Relaxed structures from a DFT study of Pb on Zn's site in Zn2SnO4 (P4122)

They can include metastable forms and reference structures, such as a clean host or a free molecule. Learned potentials proposed many of the starting structures, and made any amorphous part.

A periodic cell (O160PbSn40Zn79, charge +2), relaxed in r2SCAN:
280
Lattice="6.133 12.266 -8.6148 6.133 12.266 8.6148 12.266 -6.133 -8.6148" pbc="T T T"
O 18.252 7.67 -15.183
Zn 16.902 6.073 -15.107
O 16.808 3.188 -13.005
O 16.839 6.065 -12.988
O 16.816 9.329 -13.029
Sn 15.316 4.692 -12.914
O 13.833 6.076 -12.865
Zn 18.364 10.935 -12.912
O 13.843 9.338 -12.835
O 19.941 9.385 -12.802
Zn 16.811 7.681 -11.834
Zn 13.637 0.001 -10.772
Sn 13.692 3.059 -10.766
O 15.192 4.547 -10.85
O 12.322 4.561 -10.823
Zn 13.633 6.125 -10.764
Sn 13.691 9.195 -10.764
O 12.324 10.699 -10.818
O 15.193 10.681 -10.847
O 18.452 10.704 -10.826
Zn 19.772 12.279 -10.765
O 12.319 1.56 -10.713
O 15.187 1.568 -10.678
O 12.322 7.695 -10.713
O 15.189 7.708 -10.684
O 18.476 7.697 -10.748
Sn 19.82 9.224 -10.681
O 18.452 13.826 -10.721
O 21.323 13.835 -10.693
Zn 10.703 4.573 -9.696
Zn 16.819 4.559 -9.676
Zn 10.706 10.694 -9.702
Zn 16.825 10.711 -9.681
Zn 12.228 -4.767 -8.713
O 13.824 0.054 -8.667
O 13.84 2.918 -8.696
O 13.835 6.184 -8.673
O 7.709 9.057 -8.696
O 13.844 9.054 -8.697
O 13.832 12.321 -8.662
O 19.966 12.319 -8.676
O 19.973 15.184 -8.704
O 10.695 0.047 -8.55
Zn 12.258 1.379 -8.618
Sn 15.326 1.427 -8.609
O 10.698 6.187 -8.562
O 16.836 6.188 -8.568
Zn 12.268 7.496 -8.617
Zn 18.387 7.505 -8.584
Sn 9.2 7.558 -8.618
Sn 15.331 7.56 -8.613
O 7.694 12.344 -8.632
O 10.701 12.318 -8.553
O 16.832 12.325 -8.562
Zn 12.28 13.634 -8.614
Zn 18.396 13.643 -8.614
Sn 15.333 13.699 -8.614
Sn 21.465 13.696 -8.62
O 10.687 2.921 -8.534
O 10.682 9.062 -8.531
O 16.83 9.052 -8.536
O 16.817 15.194 -8.533
Zn 13.812 -1.553 -7.563
Zn 19.938 16.828 -7.551
Zn 7.688 4.568 -7.546
Zn 13.816 4.568 -7.543
Zn 7.68 10.681 -7.546
Zn 13.831 10.696 -7.546
Zn 19.959 10.732 -7.509
O 9.322 -4.558 -6.556
O 9.382 13.808 -6.575
Sn 10.739 -3.021 -6.488
Zn 10.886 0.01 -6.46
O 9.337 1.572 -6.548
O 12.203 1.556 -6.512
O 15.477 1.562 -6.537
Sn 10.827 3.063 -6.464
Zn 10.883 6.118 -6.465
Zn 17.012 6.132 -6.456
O 6.076 7.699 -6.515
O 9.334 7.711 -6.546
O 12.208 7.684 -6.523
O 15.473 7.708 -6.547
O 18.332 7.697 -6.504
Sn 4.695 9.186 -6.467
Sn 10.838 9.178 -6.47
Sn 16.964 9.202 -6.46
Zn 10.937 12.226 -6.469
Zn 17.019 12.268 -6.461
O 12.194 13.829 -6.506
O 15.469 13.844 -6.545
O 18.339 13.83 -6.518
O 21.603 13.837 -6.549
Sn 16.968 15.332 -6.462
Sn 10.884 15.371 -6.471
Zn 17.022 18.396 -6.461
O 12.204 -1.616 -6.4
O 9.298 -1.548 -6.374
O 9.331 4.55 -6.38
O 15.465 4.549 -6.381
O 12.204 4.557 -6.409
O 6.062 10.713 -6.393
O 12.211 10.68 -6.402
O 15.468 10.686 -6.381
O 18.334 10.704 -6.404
O 15.474 16.82 -6.376
O 18.34 16.831 -6.404
O 21.589 16.806 -6.376
O 12.229 16.861 -6.398
O 9.328 10.684 -6.35
Zn 7.693 1.555 -5.391
Zn 13.823 1.566 -5.393
Zn 7.692 7.67 -5.392
Zn 13.826 7.683 -5.393
Pb 7.669 13.806 -5.381
Zn 13.838 13.822 -5.384
Zn 19.956 13.819 -5.389
Zn 19.928 19.958 -5.371
O 10.683 -0.054 -4.363
O 4.557 3.209 -4.391
O 10.682 3.2 -4.394
O 16.818 3.21 -4.39
O 4.565 6.069 -4.361
O 10.691 6.061 -4.366
O 16.826 6.069 -4.361
O 10.716 9.298 -4.39
O 16.818 9.344 -4.392
O 10.651 12.205 -4.364
O 16.824 12.208 -4.361
O 10.636 15.444 -4.405
O 16.819 15.471 -4.393
O 16.837 18.339 -4.361
O 10.734 18.357 -4.365
Zn 6.125 -1.375 -4.303
Sn 9.182 -1.426 -4.294
O 13.832 -0.071 -4.26
Sn 9.19 4.689 -4.309
Sn 15.323 4.699 -4.311
Zn 6.131 4.755 -4.308
Zn 12.26 4.751 -4.312
O 13.824 6.071 -4.256
Sn 9.244 10.741 -4.276
Zn 6.066 10.78 -4.273
Sn 15.327 10.832 -4.311
Zn 12.274 10.885 -4.308
Zn 18.391 10.898 -4.311
O 13.821 12.205 -4.259
O 19.963 12.205 -4.252
Sn 9.241 17.017 -4.291
Zn 12.296 17.029 -4.296
Sn 15.338 16.967 -4.306
Zn 18.395 17.02 -4.306
O 7.688 -0.054 -4.244
O 7.7 3.199 -4.222
O 13.841 3.198 -4.226
O 7.695 6.071 -4.247
O 7.703 9.329 -4.21
O 13.84 9.335 -4.23
O 19.972 9.341 -4.232
O 7.669 12.122 -4.195
O 13.834 15.474 -4.229
O 19.973 15.464 -4.222
O 13.843 18.346 -4.248
Zn 4.592 1.563 -3.255
Zn 16.825 7.694 -3.256
Zn 10.694 1.572 -3.225
Zn 10.707 7.65 -3.215
Zn 4.562 7.665 -3.216
Zn 10.718 13.813 -3.198
Zn 16.841 13.828 -3.237
Zn 10.716 19.983 -3.224
Zn 16.84 19.956 -3.234
Sn 7.558 3.063 -2.153
Sn 13.691 3.063 -2.158
O 2.921 4.548 -2.234
O 6.183 4.562 -2.203
O 9.051 4.551 -2.236
O 12.317 4.561 -2.212
O 15.184 4.551 -2.239
Zn 13.63 6.124 -2.162
Sn 13.69 9.196 -2.165
Sn 19.823 9.206 -2.17
O 6.186 10.688 -2.198
O 9.048 10.688 -2.224
O 12.313 10.697 -2.219
O 15.182 10.687 -2.24
O 18.451 10.699 -2.203
Zn 13.643 12.262 -2.154
Sn 13.703 15.328 -2.156
O 9.06 16.81 -2.241
O 12.32 16.824 -2.217
O 15.189 16.818 -2.238
Zn 13.646 18.398 -2.152
Sn 13.698 21.464 -2.154
Zn 7.502 0 -2.148
O 2.919 1.575 -2.112
O 6.179 1.566 -2.087
O 9.05 1.573 -2.067
Zn 7.505 6.122 -2.15
O 6.182 7.69 -2.09
O 9.058 7.711 -2.065
O 12.322 7.693 -2.094
O 15.19 7.71 -2.08
O 18.457 7.696 -2.128
Sn 7.558 9.179 -2.13
Zn 7.493 12.231 -2.051
O 9.031 13.848 -2.07
O 12.324 13.829 -2.099
O 15.192 13.838 -2.074
O 12.326 19.964 -2.096
O 15.194 19.981 -2.069
Zn 4.568 4.586 -1.089
Zn 10.7 4.575 -1.084
Zn 16.828 4.566 -1.092
Zn 10.72 10.698 -1.059
Zn 16.827 10.72 -1.093
Zn 10.729 16.838 -1.062
Sn 3.088 1.422 -0.082
O 1.579 2.898 -0.08
O 7.698 2.922 -0.077
O 7.695 6.193 -0.054
O 13.823 6.184 -0.058
O 7.709 9.061 -0.071
O 13.839 9.064 -0.09
O 13.828 12.324 -0.063
O 13.838 15.188 -0.087
O 13.83 18.454 -0.057
O 16.819 6.192 0.049
Zn 6.13 7.505 0.009
Zn 12.257 7.508 0
Sn 9.198 7.562 0.008
Sn 15.308 7.562 -0.022
O 7.696 12.327 -0.021
Zn 12.27 13.642 0.005
Sn 9.206 13.693 0.017
Sn 15.331 13.696 -0.003
O 7.707 15.189 -0.036
Zn 12.267 19.77 -0.002
O 4.541 2.924 0.094
O 4.558 6.18 0.07
O 10.694 6.188 0.054
O 4.551 9.049 0.087
O 10.686 9.057 0.088
O 16.817 9.051 0.075
O 10.7 12.322 0.05
O 10.682 15.191 0.082
O 10.7 18.457 0.051
O 10.685 21.329 0.081
Zn 7.72 4.579 1.066
Zn 7.689 10.695 1.109
Zn 13.79 10.714 1.062
O 6.08 7.712 2.102
O 9.338 7.708 2.074
O 12.203 7.699 2.097
O 9.344 13.841 2.079
O 12.206 13.83 2.097
Zn 4.774 6.156 2.153
Sn 4.696 9.202 2.156
Sn 10.827 9.197 2.16
O 6.064 10.703 2.21
O 9.338 10.687 2.241
O 12.199 10.698 2.212
Zn 10.889 12.265 2.16
Sn 10.837 15.333 2.156
O 9.342 16.823 2.237
O 12.207 16.834 2.204
Zn 10.889 18.395 2.153
O 3.178 4.502 2.257
Zn 7.697 7.693 3.233
Zn 7.692 13.821 3.226
O 10.687 9.34 4.23
Sn 9.197 10.833 4.31
Zn 6.127 10.889 4.306
O 10.698 12.205 4.255
Sn 9.197 16.964 4.305
O 7.708 9.342 4.395
O 7.694 12.203 4.355
O 6.19 10.701 6.416
O 9.051 10.702 6.386
Zn 7.502 12.255 6.438

A periodic cell (O160PbSn40Zn79), relaxed in r2SCAN:
280
Lattice="6.133 12.266 -8.6148 6.133 12.266 8.6148 12.266 -6.133 -8.6148" pbc="T T T"
O 18.097 7.66 -15.323
Zn 16.908 6.087 -15.115
O 16.815 3.193 -12.998
O 16.835 6.065 -12.974
O 16.807 9.328 -13.042
Sn 15.325 4.701 -12.91
O 13.827 6.073 -12.858
Zn 18.398 10.947 -12.908
O 13.84 9.338 -12.837
O 19.918 9.568 -12.707
Zn 16.842 7.698 -11.85
Zn 13.642 -0.002 -10.77
Sn 13.693 3.059 -10.765
O 15.183 4.55 -10.843
O 12.323 4.561 -10.82
Zn 13.637 6.127 -10.763
Sn 13.703 9.192 -10.771
O 12.334 10.69 -10.836
O 15.197 10.682 -10.849
O 18.438 10.753 -10.754
Zn 19.781 12.293 -10.761
O 12.322 1.56 -10.716
O 15.188 1.571 -10.679
O 12.325 7.696 -10.714
O 15.198 7.707 -10.683
O 18.47 7.731 -10.718
Sn 19.824 9.271 -10.685
O 18.453 13.846 -10.709
O 21.332 13.863 -10.68
Zn 10.703 4.575 -9.697
Zn 16.814 4.556 -9.665
Zn 10.716 10.68 -9.719
Zn 16.822 10.72 -9.658
Zn 12.218 -4.798 -8.69
O 13.826 0.052 -8.666
O 13.837 2.921 -8.696
O 13.831 6.189 -8.669
O 7.711 9.058 -8.698
O 13.842 9.058 -8.699
O 7.723 12.334 -8.665
O 13.852 12.318 -8.674
O 19.968 12.339 -8.652
O 19.978 15.199 -8.699
O 10.697 0.061 -8.565
Zn 12.262 1.374 -8.619
Sn 15.324 1.426 -8.608
O 10.7 6.187 -8.565
O 16.83 6.193 -8.559
Zn 12.264 7.506 -8.616
Zn 18.387 7.518 -8.608
Sn 9.199 7.559 -8.618
Sn 15.329 7.565 -8.612
O 10.745 12.3 -8.627
Zn 12.289 13.633 -8.618
Zn 18.401 13.65 -8.61
Sn 15.341 13.706 -8.613
Sn 21.469 13.705 -8.613
O 10.684 2.926 -8.539
O 10.685 9.055 -8.535
O 16.817 9.059 -8.522
O 16.836 12.336 -8.54
O 16.828 15.2 -8.527
Zn 13.819 -1.569 -7.546
Zn 7.686 4.568 -7.544
Zn 13.816 4.57 -7.546
Zn 7.69 10.701 -7.54
Zn 13.823 10.704 -7.546
Zn 19.959 10.734 -7.513
Zn 19.943 16.841 -7.549
O 9.563 13.783 -6.672
O 9.34 7.698 -6.55
Sn 10.73 -3.034 -6.518
Zn 10.896 0.002 -6.467
O 9.339 1.575 -6.55
O 12.203 1.567 -6.523
O 15.469 1.574 -6.539
Sn 10.828 3.067 -6.471
Zn 10.886 6.13 -6.464
Zn 17.019 6.134 -6.461
O 6.077 7.695 -6.514
O 12.203 7.699 -6.524
O 15.469 7.709 -6.542
O 18.336 7.699 -6.51
Sn 4.706 9.193 -6.46
Sn 10.826 9.195 -6.467
Sn 16.962 9.2 -6.454
Zn 10.94 12.263 -6.476
Zn 17.026 12.273 -6.454
O 15.488 13.846 -6.541
O 18.348 13.837 -6.509
O 21.609 13.848 -6.541
O 12.272 13.851 -6.525
Sn 16.974 15.334 -6.457
Sn 10.891 15.354 -6.492
Zn 17.018 18.392 -6.456
O 12.186 -1.598 -6.425
O 9.296 -1.537 -6.38
O 9.333 4.549 -6.385
O 12.203 4.565 -6.415
O 15.465 4.555 -6.382
O 6.066 10.706 -6.401
O 12.203 10.697 -6.411
O 15.467 10.687 -6.379
O 18.335 10.702 -6.398
O 15.476 16.817 -6.369
O 18.344 16.834 -6.398
O 21.592 16.813 -6.372
O 12.229 16.861 -6.4
O 9.322 10.668 -6.342
Zn 7.698 1.547 -5.392
Zn 13.819 1.591 -5.393
Zn 7.696 7.661 -5.39
Zn 13.818 7.694 -5.393
Pb 7.659 13.798 -5.385
Zn 13.854 13.832 -5.379
Zn 19.964 13.823 -5.386
Zn 19.923 19.959 -5.374
O 10.699 -0.057 -4.365
O 4.556 3.206 -4.392
O 10.688 3.199 -4.401
O 16.813 3.216 -4.389
O 4.565 6.069 -4.36
O 10.691 6.061 -4.368
O 16.827 6.077 -4.363
O 10.722 9.293 -4.39
O 16.815 9.342 -4.387
O 16.827 12.206 -4.358
O 10.662 15.47 -4.405
O 16.823 15.472 -4.386
O 16.834 18.337 -4.353
O 10.732 18.363 -4.359
Zn 6.135 -1.379 -4.311
Sn 9.2 -1.437 -4.301
O 7.703 -0.062 -4.251
Sn 9.195 4.684 -4.314
Sn 15.322 4.71 -4.315
Zn 6.133 4.75 -4.308
Zn 12.26 4.756 -4.314
O 7.697 6.053 -4.255
O 13.821 6.08 -4.265
Zn 6.09 10.785 -4.262
Sn 15.323 10.835 -4.313
Zn 12.26 10.902 -4.31
Zn 18.395 10.893 -4.304
O 10.662 12.189 -4.346
O 13.826 12.211 -4.257
O 19.965 12.207 -4.256
Sn 9.221 17.028 -4.273
Zn 12.274 17.019 -4.3
Sn 15.335 16.966 -4.301
Zn 18.397 17.021 -4.302
O 13.852 0.01 -4.242
O 7.713 3.19 -4.23
O 13.832 3.223 -4.228
O 7.726 9.245 -4.189
O 13.831 9.344 -4.238
O 19.972 9.338 -4.225
Sn 9.229 10.73 -4.249
O 13.845 15.476 -4.22
O 19.979 15.468 -4.219
O 13.836 18.34 -4.245
O 7.663 11.972 -4.058
Zn 4.595 1.558 -3.251
Zn 10.712 1.566 -3.233
Zn 4.572 7.669 -3.213
Zn 10.693 7.654 -3.214
Zn 16.825 7.695 -3.236
Zn 10.702 13.825 -3.229
Zn 16.84 13.826 -3.234
Zn 10.711 19.979 -3.225
Zn 16.842 19.957 -3.232
O 15.174 10.694 -2.25
Zn 7.512 -0.007 -2.153
Sn 7.57 3.058 -2.16
Sn 13.694 3.075 -2.156
O 9.063 4.543 -2.243
O 2.923 4.559 -2.24
O 6.197 4.559 -2.219
O 12.314 4.568 -2.216
O 15.18 4.559 -2.25
Zn 13.626 6.133 -2.166
Sn 13.679 9.199 -2.172
Sn 19.829 9.204 -2.154
O 9.09 10.604 -2.181
O 12.316 10.705 -2.215
O 18.455 10.701 -2.207
Zn 13.638 12.265 -2.157
Sn 13.699 15.329 -2.152
O 12.328 16.831 -2.207
O 15.191 16.819 -2.233
O 9.088 16.874 -2.189
Zn 13.642 18.398 -2.153
Sn 13.699 21.462 -2.155
O 2.927 1.577 -2.12
O 6.201 1.558 -2.112
O 9.069 1.573 -2.069
Zn 7.511 6.117 -2.15
O 6.18 7.668 -2.077
O 12.31 7.695 -2.104
O 15.166 7.71 -2.097
O 18.455 7.697 -2.112
Sn 7.559 9.165 -2.123
O 6.167 10.645 -2.145
Zn 7.477 12.23 -2.078
O 12.32 13.832 -2.103
O 15.192 13.842 -2.073
O 9.043 13.883 -2.066
O 12.325 19.965 -2.095
O 15.194 19.975 -2.071
O 9.053 7.669 -2.05
Zn 4.578 4.587 -1.093
Zn 10.703 4.576 -1.083
Zn 16.824 4.554 -1.104
Zn 10.724 10.688 -1.052
Zn 16.821 10.723 -1.099
Zn 10.728 16.846 -1.057
Sn 3.13 1.422 -0.079
O 1.61 2.906 -0.087
O 7.723 2.927 -0.089
O 13.798 6.185 -0.069
O 7.701 9.034 -0.055
O 13.8 9.062 -0.104
O 13.826 12.325 -0.061
O 13.839 15.188 -0.084
O 13.831 18.453 -0.056
O 4.602 2.949 0.04
O 7.692 6.176 -0.044
O 16.767 6.167 -0.003
Zn 6.129 7.495 0.018
Sn 9.193 7.547 0.017
Zn 12.247 7.515 0
Sn 15.291 7.565 -0.028
O 16.734 9.092 0.03
O 7.696 12.33 -0.041
Zn 12.265 13.641 0
Sn 9.206 13.7 0
Sn 15.33 13.696 -0.003
O 7.713 15.198 -0.03
Zn 12.27 19.774 0.003
O 4.557 6.185 0.064
O 10.694 6.179 0.064
O 4.542 9.048 0.096
O 10.68 9.043 0.098
O 10.699 12.323 0.055
O 10.695 15.191 0.089
O 10.705 18.466 0.068
O 10.691 21.327 0.085
Zn 7.71 4.564 1.075
Zn 7.682 10.694 1.075
Zn 13.796 10.702 1.058
O 15.374 7.732 2.038
O 6.067 7.7 2.111
O 9.328 7.699 2.084
O 12.184 7.692 2.108
O 9.341 13.84 2.071
O 12.207 13.825 2.102
Zn 4.75 6.137 2.155
Sn 4.694 9.199 2.159
Sn 10.819 9.192 2.162
O 6.067 10.7 2.207
O 9.328 10.683 2.236
O 12.194 10.692 2.207
Zn 10.886 12.261 2.153
Sn 10.837 15.328 2.157
O 9.343 16.82 2.241
O 12.208 16.829 2.206
Zn 10.891 18.397 2.157
O 3.199 4.528 2.255
Zn 7.684 7.687 3.236
Zn 7.693 13.822 3.225
O 10.68 9.337 4.229
O 10.698 12.2 4.248
Sn 9.193 10.831 4.304
Zn 6.127 10.892 4.306
Sn 9.196 16.963 4.307
O 7.703 9.337 4.391
O 7.693 12.206 4.358
O 6.191 10.697 6.406
O 9.055 10.686 6.373
Zn 7.509 12.257 6.455

A periodic cell (O160PbSn40Zn79, charge +1, atomic moments summing to 0.9 μB), relaxed in r2SCAN:
280
Lattice="6.133 12.266 -8.6148 6.133 12.266 8.6148 12.266 -6.133 -8.6148" pbc="T T T"
O 18.172 7.665 -15.26
Zn 16.907 6.08 -15.111
O 16.81 3.19 -13.001
O 16.837 6.065 -12.982
O 16.81 9.327 -13.036
Sn 15.32 4.695 -12.915
O 13.83 6.073 -12.863
Zn 18.381 10.933 -12.913
O 13.841 9.337 -12.837
O 19.929 9.481 -12.754
Zn 16.823 7.688 -11.839
Zn 13.639 -0.001 -10.772
Sn 13.691 3.057 -10.767
O 15.187 4.548 -10.848
O 12.322 4.56 -10.823
Zn 13.634 6.126 -10.764
Sn 13.695 9.193 -10.768
O 12.328 10.695 -10.828
O 15.193 10.68 -10.849
O 18.445 10.729 -10.794
Zn 19.777 12.287 -10.764
O 12.319 1.559 -10.715
O 15.187 1.569 -10.679
O 12.322 7.695 -10.714
O 15.191 7.706 -10.684
O 18.471 7.715 -10.732
Sn 19.821 9.247 -10.685
O 18.453 13.836 -10.716
O 21.328 13.85 -10.688
Zn 10.703 4.574 -9.698
Zn 16.816 4.557 -9.672
Zn 10.71 10.688 -9.712
Zn 16.824 10.715 -9.673
Zn 12.224 -4.777 -8.701
O 13.825 0.052 -8.667
O 13.839 2.92 -8.696
O 13.832 6.186 -8.671
O 7.709 9.057 -8.699
O 13.842 9.056 -8.699
O 7.708 12.339 -8.651
O 13.842 12.319 -8.67
O 19.966 12.329 -8.666
O 19.975 15.192 -8.703
O 10.696 0.053 -8.559
Zn 12.26 1.377 -8.62
Sn 15.325 1.427 -8.609
O 10.698 6.187 -8.564
O 16.832 6.191 -8.565
Zn 12.265 7.501 -8.618
Zn 18.387 7.511 -8.599
Sn 9.198 7.558 -8.62
Sn 15.327 7.562 -8.612
O 10.723 12.31 -8.592
O 16.834 12.329 -8.553
Zn 12.285 13.634 -8.619
Zn 18.398 13.646 -8.613
Sn 15.338 13.702 -8.616
Sn 21.465 13.701 -8.618
O 10.685 2.924 -8.538
O 10.682 9.058 -8.535
O 16.822 9.055 -8.531
O 16.822 15.197 -8.531
Zn 13.815 -1.562 -7.553
Zn 19.939 16.834 -7.551
Zn 7.687 4.567 -7.546
Zn 13.816 4.568 -7.545
Zn 7.684 10.691 -7.546
Zn 13.826 10.7 -7.547
Zn 19.958 10.733 -7.513
O 9.478 13.794 -6.628
Sn 10.733 -3.028 -6.504
Zn 10.891 0.006 -6.464
O 9.338 1.573 -6.55
O 12.204 1.561 -6.519
O 15.472 1.567 -6.539
Sn 10.828 3.065 -6.469
Zn 10.885 6.125 -6.465
Zn 17.016 6.132 -6.46
O 6.075 7.698 -6.515
O 9.336 7.705 -6.55
O 12.205 7.691 -6.524
O 15.471 7.709 -6.545
O 18.334 7.698 -6.509
Sn 4.699 9.189 -6.463
Sn 10.833 9.186 -6.47
Sn 16.962 9.2 -6.459
Zn 10.933 12.247 -6.478
Zn 17.021 12.27 -6.459
O 12.23 13.839 -6.519
O 15.478 13.844 -6.545
O 18.344 13.833 -6.514
O 21.606 13.843 -6.547
Sn 16.97 15.332 -6.461
Sn 10.885 15.361 -6.482
Zn 17.02 18.393 -6.459
O 12.193 -1.607 -6.415
O 9.296 -1.544 -6.378
O 9.332 4.55 -6.384
O 12.203 4.561 -6.413
O 15.465 4.552 -6.382
O 6.064 10.709 -6.397
O 12.205 10.69 -6.409
O 15.467 10.686 -6.382
O 18.334 10.703 -6.402
O 15.474 16.818 -6.374
O 18.341 16.832 -6.402
O 21.59 16.809 -6.376
O 12.227 16.859 -6.401
O 9.325 10.675 -6.348
Zn 7.695 1.55 -5.393
Zn 13.82 1.575 -5.391
Zn 7.693 7.666 -5.392
Zn 13.822 7.687 -5.394
Pb 7.662 13.799 -5.384
Zn 13.843 13.824 -5.386
Zn 19.96 13.821 -5.389
Zn 19.927 19.957 -5.374
O 10.692 -0.058 -4.366
O 4.555 3.207 -4.393
O 10.684 3.199 -4.399
O 16.816 3.212 -4.39
O 4.564 6.069 -4.361
O 10.691 6.061 -4.367
O 16.826 6.072 -4.363
O 10.718 9.295 -4.391
O 16.816 9.343 -4.391
O 10.656 12.195 -4.358
O 16.824 12.207 -4.361
O 10.65 15.455 -4.405
O 16.82 15.47 -4.39
O 16.834 18.338 -4.358
O 10.732 18.358 -4.363
Zn 6.13 -1.377 -4.309
Sn 9.189 -1.431 -4.299
O 13.84 -0.035 -4.251
Sn 9.193 4.687 -4.313
Sn 15.322 4.704 -4.313
Zn 6.131 4.752 -4.31
Zn 12.26 4.753 -4.314
O 7.696 6.063 -4.252
O 13.823 6.075 -4.261
Sn 9.236 10.734 -4.265
Zn 6.078 10.782 -4.268
Sn 15.324 10.833 -4.313
Zn 12.265 10.894 -4.311
Zn 18.393 10.896 -4.308
O 13.822 12.208 -4.259
O 19.964 12.206 -4.255
Sn 9.23 17.02 -4.283
Zn 12.283 17.022 -4.3
Sn 15.335 16.965 -4.305
Zn 18.395 17.02 -4.305
O 7.695 -0.058 -4.249
O 7.707 3.195 -4.228
O 13.837 3.209 -4.228
O 7.713 9.288 -4.2
O 13.835 9.339 -4.237
O 19.972 9.34 -4.23
O 13.838 15.472 -4.226
O 19.976 15.466 -4.221
O 13.838 18.342 -4.247
O 7.664 12.043 -4.122
Zn 4.592 1.559 -3.254
Zn 10.705 1.567 -3.233
Zn 4.566 7.667 -3.215
Zn 10.7 7.652 -3.215
Zn 16.825 7.694 -3.248
Zn 10.708 13.814 -3.214
Zn 16.839 13.826 -3.236
Zn 10.713 19.98 -3.227
Zn 16.84 19.956 -3.234
Zn 7.508 -0.004 -2.153
Sn 7.565 3.06 -2.159
Sn 13.693 3.069 -2.158
O 9.057 4.547 -2.241
O 2.922 4.553 -2.238
O 6.19 4.559 -2.213
O 12.316 4.564 -2.215
O 15.184 4.556 -2.244
Zn 7.507 6.119 -2.151
Zn 13.628 6.128 -2.165
Sn 13.683 9.198 -2.171
Sn 19.826 9.204 -2.164
O 9.066 10.648 -2.204
O 6.177 10.667 -2.174
O 12.312 10.701 -2.218
O 15.178 10.69 -2.246
O 18.453 10.699 -2.206
Zn 13.64 12.262 -2.156
Sn 13.7 15.328 -2.156
O 9.073 16.842 -2.215
O 12.323 16.827 -2.213
O 15.19 16.818 -2.237
Zn 13.643 18.397 -2.153
Sn 13.698 21.461 -2.156
O 2.923 1.576 -2.116
O 6.19 1.561 -2.102
O 9.06 1.572 -2.071
O 6.18 7.678 -2.084
O 9.056 7.69 -2.058
O 12.317 7.694 -2.099
O 15.177 7.711 -2.09
O 18.455 7.696 -2.122
Sn 7.557 9.17 -2.127
Zn 7.484 12.232 -2.07
O 12.321 13.83 -2.102
O 15.191 13.839 -2.074
O 9.036 13.863 -2.069
O 12.324 19.964 -2.096
O 15.193 19.977 -2.072
Zn 4.573 4.585 -1.091
Zn 10.701 4.575 -1.085
Zn 16.827 4.561 -1.096
Zn 10.72 10.693 -1.057
Zn 16.825 10.72 -1.097
Zn 10.726 16.843 -1.06
Sn 3.108 1.422 -0.081
O 1.592 2.903 -0.085
O 7.711 2.924 -0.085
O 7.693 6.184 -0.05
O 13.811 6.184 -0.065
O 7.706 9.046 -0.065
O 13.821 9.064 -0.1
O 13.827 12.324 -0.063
O 13.839 15.187 -0.087
O 13.829 18.453 -0.057
O 16.796 6.182 0.025
Zn 6.129 7.499 0.013
Zn 12.252 7.51 -0.001
Sn 9.197 7.553 0.012
Sn 15.298 7.562 -0.026
O 7.695 12.327 -0.033
Zn 12.267 13.642 0.002
Sn 9.205 13.696 0.008
Sn 15.33 13.696 -0.003
O 7.709 15.194 -0.035
Zn 12.268 19.772 -0.001
O 4.571 2.936 0.065
O 4.557 6.182 0.065
O 10.695 6.182 0.058
O 4.547 9.049 0.09
O 10.683 9.051 0.091
O 16.778 9.068 0.051
O 10.698 12.323 0.051
O 10.687 15.191 0.084
O 10.701 18.462 0.059
O 10.687 21.328 0.084
Zn 7.713 4.571 1.07
Zn 7.686 10.693 1.088
Zn 13.793 10.708 1.059
O 15.417 7.718 2.047
O 6.074 7.706 2.105
O 9.334 7.703 2.078
O 12.195 7.695 2.101
O 9.342 13.841 2.074
O 12.206 13.828 2.098
Zn 4.762 6.146 2.153
Sn 4.695 9.2 2.156
Sn 10.823 9.193 2.159
O 6.066 10.701 2.207
O 9.333 10.684 2.237
O 12.196 10.694 2.207
Zn 10.887 12.263 2.155
Sn 10.836 15.331 2.155
O 9.342 16.822 2.238
O 12.207 16.831 2.204
Zn 10.889 18.396 2.154
O 3.19 4.517 2.254
Zn 7.691 7.688 3.233
Zn 7.692 13.821 3.225
O 10.683 9.338 4.227
O 10.697 12.201 4.25
Sn 9.194 10.831 4.305
Zn 6.127 10.89 4.305
Sn 9.197 16.964 4.304
O 7.705 9.338 4.391
O 7.693 12.204 4.356
O 6.19 10.698 6.41
O 9.053 10.693 6.378
Zn 7.504 12.256 6.448
